Relaxed structures from a DFT study of a Si dangling bond (backed by three Si, a model of the Pb1 centre) near the interface of SiO2 on Si(001) (model 4)

They can include metastable forms and reference structures, such as a clean host or a free molecule. Learned potentials proposed many of the starting structures, and made any amorphous part.

A periodic cell (H11O218Si330, net moment 1 μB), relaxed in HSE06:
559
Lattice="11.5491 11.5491 0 -11.5491 11.5491 0 0.6552 -0.0234 34.7783" pbc="T T T"
Si 10.524 11.537 0.237
O -3.767 7.353 0.302
Si -1.059 11.554 0.256
O -3.764 18.902 0.292
Si -5.396 11.21 0.394
Si 6.177 11.207 0.374
Si -5.322 7.718 0.587
Si 6.231 7.719 0.579
O -1.611 13.042 0.57
O 9.996 13.033 0.552
Si 1.331 3.947 0.806
Si -10.21 11.5 0.814
Si 1.311 11.535 0.81
Si 1.327 15.494 0.818
O -5.313 12.742 0.934
O 6.235 12.739 0.92
Si -1.058 4.192 0.95
Si -1.059 15.742 0.957
O -5.978 6.34 1.125
O 5.574 6.343 1.122
Si -0.903 7.704 1.114
Si 1.485 7.692 1.099
Si -0.895 19.248 1.111
Si 1.495 19.233 1.107
O -1.845 10.734 1.409
O 9.714 10.721 1.377
O -5.628 15.318 1.709
O 5.919 15.314 1.706
Si 1.903 1.93 1.991
Si -1.693 2.248 2.029
Si 6.009 9.552 2.044
Si 1.875 13.492 2.036
Si -1.715 13.81 2.046
Si -5.548 9.548 2.055
Si 1.993 5.712 2.248
Si -9.597 9.681 2.207
Si 1.941 9.69 2.2
Si -5.566 13.745 2.202
Si 5.983 13.739 2.193
Si -5.687 16.842 2.329
Si 5.861 16.837 2.329
Si 1.992 17.257 2.259
Si -1.597 5.896 2.381
Si -1.665 9.447 2.405
Si -1.596 17.448 2.384
Si -1.658 20.996 2.392
Si -7.633 13.425 3.347
Si -7.538 9.588 3.386
Si 4.01 9.595 3.372
Si 3.916 13.426 3.35
Si 0.122 1.903 3.526
Si -3.664 5.715 3.512
Si -3.704 9.511 3.545
Si 7.851 9.513 3.535
Si -3.614 13.495 3.472
Si 7.944 13.488 3.454
Si -3.664 17.268 3.514
Si 3.929 5.628 3.595
Si 0.098 13.468 3.554
Si 3.931 17.173 3.601
Si 0.224 5.742 3.78
Si 0.204 9.63 3.768
Si 0.221 17.292 3.787
Si 0.203 21.178 3.766
Si -7.567 7.659 4.814
Si 3.982 7.666 4.806
Si -7.545 11.517 4.772
Si -3.653 11.522 4.812
Si 4.004 11.516 4.771
Si 7.899 11.522 4.804
Si -3.633 3.804 4.896
Si -3.732 7.614 4.912
Si -7.624 15.249 4.896
Si 3.928 15.246 4.901
Si -3.637 15.361 4.905
Si -3.73 19.169 4.909
Si 0.158 3.762 4.99
Si -11.379 11.593 4.982
Si 0.162 11.594 4.99
Si 0.15 15.32 5.007
Si 0.199 7.682 5.062
Si 0.196 19.232 5.066
Si -5.669 7.65 6.224
Si 5.88 7.653 6.219
Si -5.612 11.539 6.156
Si 5.94 11.538 6.151
Si -5.632 15.331 6.189
Si 5.923 15.328 6.187
Si -1.771 3.797 6.311
Si 2.079 3.751 6.325
Si -1.8 7.652 6.281
Si 2.151 7.676 6.316
Si -9.411 11.534 6.255
Si -1.793 11.525 6.275
Si 2.136 11.534 6.255
Si 9.761 11.527 6.266
Si 2.079 15.3 6.329
Si -1.778 15.352 6.324
Si -1.802 19.202 6.283
Si 2.149 19.224 6.319
Si -5.633 9.604 7.547
Si 5.917 9.606 7.545
Si -1.775 5.734 7.632
Si 2.113 5.717 7.627
Si -9.431 9.614 7.641
Si -1.788 9.584 7.614
Si 2.117 9.614 7.64
Si -5.612 13.432 7.578
Si 5.939 13.43 7.576
Si -5.65 17.263 7.56
Si -1.778 17.288 7.641
Si 2.112 17.266 7.631
Si 5.902 17.258 7.562
Si -1.787 21.136 7.611
Si -9.438 13.407 7.679
Si -1.791 13.427 7.656
Si 2.11 13.406 7.68
Si 9.761 13.426 7.651
Si -3.724 5.731 8.935
Si -3.725 9.58 8.938
Si 7.825 9.582 8.936
Si -3.729 17.283 8.938
Si 0.152 1.866 8.989
Si 0.166 5.729 8.96
Si 4.026 5.714 8.981
Si -7.506 9.608 8.989
Si 0.152 9.578 8.96
Si 4.043 9.609 8.987
Si -7.502 13.447 8.993
Si -3.719 13.438 8.985
Si 0.151 13.415 8.991
Si 4.048 13.446 8.992
Si 7.833 13.438 8.981
Si 0.165 17.279 8.963
Si 4.028 17.262 8.982
Si 0.152 21.127 8.96
Si 0.155 3.813 10.328
Si -3.714 7.648 10.3
Si 0.163 7.642 10.319
Si 4.034 7.648 10.323
Si 7.834 7.651 10.3
Si -7.512 11.534 10.349
Si -3.721 11.491 10.301
Si 0.128 11.493 10.332
Si 4.038 11.534 10.348
Si 7.829 11.491 10.3
Si 11.678 11.493 10.331
Si -3.71 15.385 10.321
Si 0.155 15.362 10.33
Si 7.841 15.384 10.319
Si 0.164 19.193 10.321
Si 4.034 19.196 10.324
Si -7.513 15.365 10.367
Si 4.037 15.363 10.367
Si -9.476 11.495 11.648
Si 2.073 11.496 11.647
Si -1.784 3.846 11.676
Si 2.081 3.809 11.685
Si -5.602 7.636 11.703
Si -1.783 7.646 11.654
Si 2.096 7.623 11.668
Si 5.947 7.638 11.702
Si -5.591 11.525 11.707
Si -1.816 11.512 11.667
Si 5.958 11.526 11.706
Si 9.734 11.512 11.666
Si -5.587 15.388 11.727
Si -1.785 15.395 11.677
Si 2.081 15.358 11.686
Si 5.964 15.387 11.726
Si -1.783 19.195 11.653
Si 2.097 19.172 11.669
Si 2.045 1.864 12.999
Si -5.629 9.578 13.018
Si -1.783 9.572 12.993
Si 2.097 9.561 12.982
Si 5.919 9.58 13.018
Si 9.766 9.573 12.993
Si 2.045 13.413 12.999
Si -1.852 13.462 13.003
Si 9.697 13.462 13.003
Si 2.097 21.11 12.983
Si 2.096 5.716 13.077
Si 5.974 5.741 13.126
Si -1.775 5.757 13.075
Si -5.533 13.46 13.06
Si 6.017 13.46 13.06
Si -1.775 17.306 13.075
Si 2.096 17.265 13.078
Si 5.974 17.289 13.127
Si 0.064 1.891 14.306
Si -3.703 9.611 14.34
Si 0.169 9.594 14.303
Si 7.846 9.612 14.339
Si -7.521 13.352 14.256
Si 0.064 13.44 14.306
Si 4.028 13.353 14.256
Si 0.169 21.143 14.304
Si 0.153 5.77 14.433
Si -7.556 9.501 14.365
Si 3.992 9.502 14.364
Si 0.153 17.319 14.434
Si 4.024 5.689 14.454
Si -3.651 5.776 14.528
Si -3.657 13.547 14.54
Si 7.892 13.548 14.54
Si 4.025 17.238 14.455
Si -3.651 17.326 14.527
Si -7.498 11.452 15.636
Si 0.143 11.518 15.64
Si 4.051 11.453 15.636
Si 11.691 11.518 15.64
Si 0.05 3.782 15.702
Si -3.623 11.504 15.711
Si 7.926 11.505 15.711
Si -7.576 15.201 15.655
Si 3.974 15.201 15.658
Si 0.051 15.331 15.703
Si 3.983 7.625 15.803
Si -3.717 7.776 15.788
Si 0.156 7.751 15.751
Si 7.832 7.777 15.786
Si 3.985 19.174 15.804
Si 0.157 19.3 15.751
Si -3.552 3.937 16.053
Si -3.551 15.487 16.051
Si 2.011 3.362 16.827
Si 2.011 14.912 16.828
Si -9.446 11.836 16.855
Si 2.104 11.836 16.856
Si -5.565 11.59 16.978
Si 5.984 11.591 16.978
Si -1.773 19.693 17.05
Si -5.634 7.608 17.148
Si 5.914 7.607 17.144
Si -1.773 8.143 17.05
Si -1.71 11.256 17.053
Si 9.838 11.257 17.054
Si 2.042 7.712 17.151
O -4.774 15.551 17.174
O 6.775 15.55 17.177
Si 2.043 19.259 17.151
O 2.041 1.829 17.401
Si -1.596 3.957 17.397
O 2.04 13.378 17.401
Si -6.117 14.655 17.394
Si 5.431 14.655 17.398
Si -1.597 15.505 17.395
O -5.599 13.128 17.483
O 5.949 13.128 17.485
O -1.712 9.698 17.584
O 9.836 9.699 17.584
H -5.586 6.268 17.783
H 5.963 6.267 17.779
O 1.981 4.337 18.117
O 1.984 15.886 18.118
O -9.405 10.891 18.163
O 2.146 10.892 18.164
O -5.477 10.642 18.311
O 6.072 10.642 18.309
O -1.647 12.263 18.342
O 9.899 12.264 18.343
O -1.801 7.195 18.376
O -1.804 18.744 18.374
Si 1.852 5.878 18.565
Si 1.852 17.427 18.567
Si -5.96 9.184 18.845
Si 5.59 9.182 18.841
Si 2.438 9.425 18.77
O -6.909 14.841 18.799
O 4.639 14.84 18.804
Si 2.437 20.973 18.768
Si -1.2 5.79 18.936
Si -1.202 17.338 18.932
Si -1.71 2.216 18.98
Si -1.711 13.764 18.978
O -7.547 9.264 19.139
O 4.003 9.262 19.14
O 0.383 5.995 19.245
O 0.381 17.545 19.241
O 3.105 6.103 19.545
O 3.099 17.653 19.554
O -3.114 13.914 19.78
O 8.435 13.922 19.781
O -0.519 2.465 20.067
O -0.52 14.015 20.065
O 1.645 9.461 20.184
O 1.643 21.006 20.181
O -5.238 8.818 20.258
O 6.316 8.814 20.251
H -1.412 9.63 20.322
Si -6.97 14.35 20.344
Si 4.579 14.351 20.35
H -1.398 21.175 20.314
O -1.903 5.547 20.375
O -1.902 17.094 20.372
O 5.413 6.379 20.691
O -5.518 13.802 20.738
O 6.03 13.798 20.74
O 5.404 17.934 20.702
Si 3.952 5.718 20.846
O -10.643 11.996 20.782
O 0.907 11.999 20.783
O -7.938 13.134 20.809
O 3.608 13.139 20.82
Si 3.946 17.268 20.856
O 4.128 4.138 21.129
Si -3.993 13.97 21.128
Si 7.556 13.972 21.129
O 4.129 15.688 21.135
Si -5.236 7.578 21.305
Si 6.318 7.574 21.298
Si 0.148 1.749 21.355
Si -10.163 10.553 21.353
Si 1.384 10.555 21.356
Si 0.143 13.298 21.355
O -3.734 7.063 21.495
O -3.73 18.612 21.494
Si -2.264 6.44 21.683
Si -1.205 9.258 21.724
Si -2.259 17.988 21.681
Si -1.198 20.806 21.718
O -1.205 7.639 21.885
O -3.846 15.376 21.921
O 7.695 15.377 21.927
O -1.2 19.187 21.882
O 3.104 6.34 22.053
O 3.094 17.883 22.064
O 1.005 2.82 22.231
O -8.806 10.94 22.154
O 2.738 10.944 22.163
Si -7.92 12.314 22.248
O -3.543 12.827 22.183
O 8.013 12.828 22.179
O 0.99 14.374 22.236
O 0.216 9.872 22.254
Si 3.619 12.321 22.261
O 0.221 21.418 22.254
O -0.957 12.683 22.352
O 10.599 12.69 22.358
O -2.449 9.863 22.577
O 9.105 9.867 22.564
H -6.56 11.926 22.614
H 4.978 11.938 22.634
O -5.858 7.977 22.741
O 5.69 7.974 22.73
O -2.231 5.492 23.006
O -2.223 17.039 23.003
Si -2.281 12.941 23.205
Si 9.27 12.945 23.205
Si -3.118 4.177 23.324
Si -3.111 15.724 23.319
O -8.507 13.314 23.395
O 3.022 13.319 23.405
Si 1.923 2.918 23.583
Si 2.85 5.976 23.591
Si 1.902 14.47 23.593
Si 2.844 17.527 23.604
O -2.243 2.902 23.806
O 2.568 4.394 23.762
O -2.238 14.448 23.802
O 2.546 15.947 23.781
O 1.558 6.848 24.038
Si -2.796 10.261 24.098
Si 8.749 10.263 24.083
O 1.565 18.413 24.058
Si -6.156 7.545 24.266
Si 5.394 7.544 24.256
O -2.387 11.816 24.348
O 9.162 11.815 24.343
O 4.2 6.455 24.372
O -4.373 10.146 24.383
O 7.169 10.152 24.354
O 4.201 18 24.379
O -4.189 16.006 24.489
O 7.354 16.007 24.496
O 1.069 2.639 24.939
O -4.804 6.936 24.936
O 6.746 6.935 24.926
O 1.036 14.183 24.942
O 9.56 9.249 25.025
O -1.975 9.251 25.035
O -6.506 8.867 25.133
O 5.044 8.869 25.12
Si 0.928 7.061 25.499
Si 0.93 18.64 25.515
Si -4.305 5.578 25.644
Si -5.432 9.999 25.588
Si 6.121 10.001 25.567
Si -4.299 17.129 25.633
O -0.371 6.111 25.724
O -0.36 17.678 25.741
O 0.437 8.579 25.823
O 0.424 20.156 25.824
O -6.236 11.366 25.869
O 5.316 11.366 25.856
O -6.354 13.959 25.927
O 5.207 13.959 25.899
H -6.087 14.832 26.229
H 5.451 14.835 26.212
Si -1.049 9.042 26.33
Si -1.068 20.606 26.325
O -2.892 5.7 26.393
O -2.886 17.257 26.381
Si 0.933 2.297 26.508
O 2.117 6.565 26.476
Si 0.909 13.85 26.515
O 2.118 18.175 26.505
O -0.301 1.29 26.753
Si -6.063 12.661 26.825
Si 5.491 12.665 26.805
O -0.318 12.841 26.788
O -5.395 16.684 26.756
O 6.145 16.688 26.766
Si -1.48 6.252 26.905
O -4.59 9.548 26.913
O 6.977 9.544 26.882
Si -1.482 17.815 26.909
O -9.289 13.092 27.02
O 2.249 13.115 27.018
O -1.623 7.83 27.245
O -1.107 10.387 27.177
O 10.406 10.406 27.166
O -1.634 19.393 27.245
O 0.722 3.608 27.429
O -4.563 12.627 27.415
O 6.989 12.626 27.399
O 0.693 15.168 27.424
O 2.689 10.682 27.937
Si -0.903 11.807 27.879
Si 10.644 11.828 27.853
Si 2.608 6.58 28.002
O -8.872 10.669 27.986
Si 2.598 18.145 28.034
Si 5.734 5.918 28.122
O 4.14 6.099 28.126
O -7.044 12.56 28.127
O 4.507 12.579 28.105
Si 5.722 17.471 28.133
O 4.13 17.662 28.135
O -0.962 5.446 28.206
O 6.553 7.306 28.236
Si -8.625 12.26 28.219
Si 2.927 12.27 28.2
O -0.974 17.013 28.217
O -4.998 7.305 28.255
Si -5.133 8.918 28.299
Si 6.436 8.921 28.271
O -6.705 9.234 28.28
O 4.866 9.254 28.25
O 9.33 12.525 28.448
O 2.477 8.101 28.506
O -2.233 12.462 28.485
Si 0.376 4.629 28.63
Si 0.358 16.182 28.634
O 2.461 19.645 28.596
Si 3.349 9.43 28.707
Si 7.81 12.905 28.748
Si -8.21 9.427 28.769
Si -3.746 12.886 28.771
O 1.64 5.62 28.857
O 1.631 17.16 28.861
O 0.074 11.496 29.118
O 11.612 11.513 29.098
O 7.622 14.463 29.137
O -3.903 14.45 29.155
O -5.357 16.62 29.4
O 6.166 16.623 29.413
O 7.223 9.527 29.543
O -4.366 9.528 29.58
O 2.308 12.645 29.666
O -9.255 12.652 29.677
O 0.113 3.908 30.038
O -4.315 12.072 30.037
O 7.279 12.072 30.017
O 0.094 15.454 30.038
Si -4.805 15.319 30.162
Si 6.728 15.318 30.161
Si 0.931 0.479 30.345
O -8.122 9.749 30.333
O 3.411 9.731 30.272
Si 0.953 12.026 30.352
Si 7.311 10.63 30.736
O -6.101 14.534 30.745
O 5.439 14.523 30.746
H -4.458 6.887 30.8
H 7.087 6.882 30.798
Si -4.291 10.636 30.77
O 0.064 1.567 31.154
O 0.084 13.115 31.157
O 1.277 22.35 31.346
O 1.317 10.814 31.366
O -3.892 15.807 31.406
O 7.647 15.8 31.402
Si 0.125 3.15 31.458
O -4.662 7.49 31.515
O 6.865 7.497 31.498
Si 0.123 14.699 31.46
Si -9.04 9.801 31.644
Si 2.534 9.779 31.607
O 8.668 10.563 31.631
O 6.029 10.541 31.711
O -5.576 10.552 31.746
O -2.929 10.571 31.656
O 2.009 8.307 32.041
O 2.01 19.868 32.077
O 1.462 3.337 32.322
O 4.352 7.121 32.286
Si -6.538 14.198 32.273
Si 5.012 14.173 32.273
O 1.458 14.904 32.32
O 4.361 18.69 32.282
O -1.087 3.672 32.378
O -7.036 12.685 32.379
O 4.531 12.651 32.359
O -1.09 15.207 32.386
Si -5.636 7.025 32.708
Si 5.908 7.028 32.704
O 3.586 10.265 32.726
Si 4.942 11.134 32.742
O 3.917 3.696 32.81
O 2.191 5.748 32.836
O -8.046 10.347 32.794
Si -6.655 11.167 32.779
O 3.912 15.204 32.826
O 2.22 17.294 32.844
Si 2.861 7.213 32.894
Si 2.875 18.766 32.906
Si -4.353 15.78 32.97
Si 7.189 15.773 32.967
Si 9.22 10.313 33.136
O -2.007 8.739 33.203
Si -2.358 10.315 33.153
O -5.227 14.439 33.199
O 6.323 14.425 33.196
O -5.284 17.077 33.187
O 6.251 17.067 33.185
O -1.993 20.283 33.196
Si 2.452 4.194 33.253
O -1.476 6.132 33.313
Si 2.457 15.737 33.262
O -1.468 17.675 33.312
O 10.607 11.079 33.545
O -0.976 11.09 33.564
Si -1.526 4.532 33.683
Si -1.523 16.076 33.688
O -3.094 4.187 33.944
O 6.159 8.041 33.945
O -5.387 8.037 33.95
O -3.091 15.737 33.952
Si -1.76 7.482 34.182
O -3.482 10.793 34.223
O 8.097 10.806 34.202
Si -1.752 19.027 34.178
O -6.092 11.117 34.283
O 5.491 11.095 34.25
H 2.741 11.554 34.341
O 2.899 7.694 34.426
O 2.927 19.231 34.443
